Relaxed crystal structures

Cs2PtBr6 (Fm-3m), relaxed in rev-vdW-DF2:
{"group": "Fm-3m", "cell": {"a": 10.622}, "sites": [["Pt", "4a", 0, 0, 0], ["Cs", "8c", 0.25, 0.25, 0.25], ["Br", "24e", 0.236, 0, 0]]}

In2ZrBr6 (Fm-3m), relaxed in rev-vdW-DF2:
{"group": "Fm-3m", "cell": {"a": 10.465}, "sites": [["Zr", "4a", 0, 0, 0], ["In", "8c", 0.25, 0.25, 0.25], ["Br", "24e", 0.2508, 0, 0]]}

Cs2TiBr6 (Fm-3m), relaxed in rev-vdW-DF2:
{"group": "Fm-3m", "cell": {"a": 10.638}, "sites": [["Ti", "4a", 0, 0, 0], ["Cs", "8c", 0.25, 0.25, 0.25], ["Br", "24e", 0.2376, 0, 0]]}

Mg2ZrBr6 (P3m1), relaxed in rev-vdW-DF2:
{"group": "P3m1", "cell": {"a": 3.714, "c": 19.471}, "sites": [["Zr", "1a", 0, 0, 0], ["Br", "1b", "1/3", "2/3", 0.0904], ["Br", "1b", "1/3", "2/3", 0.9094], ["Br", "1c", "2/3", "1/3", 0.2551], ["Mg", "1b", "1/3", "2/3", 0.3351], ["Br", "1a", 0, 0, 0.415], ["Br", "1c", "2/3", "1/3", 0.5832], ["Mg", "1b", "1/3", "2/3", 0.6632], ["Br", "1a", 0, 0, 0.7432]]}

MgZr2Br6 (P-3m1), relaxed in rev-vdW-DF2:
{"group": "P-3m1", "cell": {"a": 3.614, "c": 20.049}, "sites": [["Mg", "1a", 0, 0, 0], ["Br", "2d", "1/3", "2/3", 0.0794], ["Br", "2d", "2/3", "1/3", 0.2411], ["Zr", "2c", 0, 0, 0.3309], ["Br", "2d", "2/3", "1/3", 0.4207]]}

Ca2ThBr6 (P3m1), relaxed in rev-vdW-DF2:
{"group": "P3m1", "cell": {"a": 4.042, "c": 19.885}, "sites": [["Th", "1a", 0, 0, 0], ["Br", "1b", "1/3", "2/3", 0.0981], ["Br", "1b", "1/3", "2/3", 0.9018], ["Br", "1c", "2/3", "1/3", 0.2534], ["Ca", "1b", "1/3", "2/3", 0.3365], ["Br", "1a", 0, 0, 0.4196], ["Br", "1c", "2/3", "1/3", 0.5787], ["Ca", "1b", "1/3", "2/3", 0.6618], ["Br", "1a", 0, 0, 0.7449]]}

CaY2Br6 (C2/m), relaxed in rev-vdW-DF2:
{"group": "C2/m", "cell": {"a": 7.153, "b": 11.756, "c": 6.921, "beta": 107.56}, "sites": [["Ca", "2a", 0, 0, 0], ["Y", "4g", 0, 0.3568, 0], ["Br", "4i", 0.7743, 0, 0.2835], ["Br", "8j", 0.2425, 0.1748, 0.2454]]}
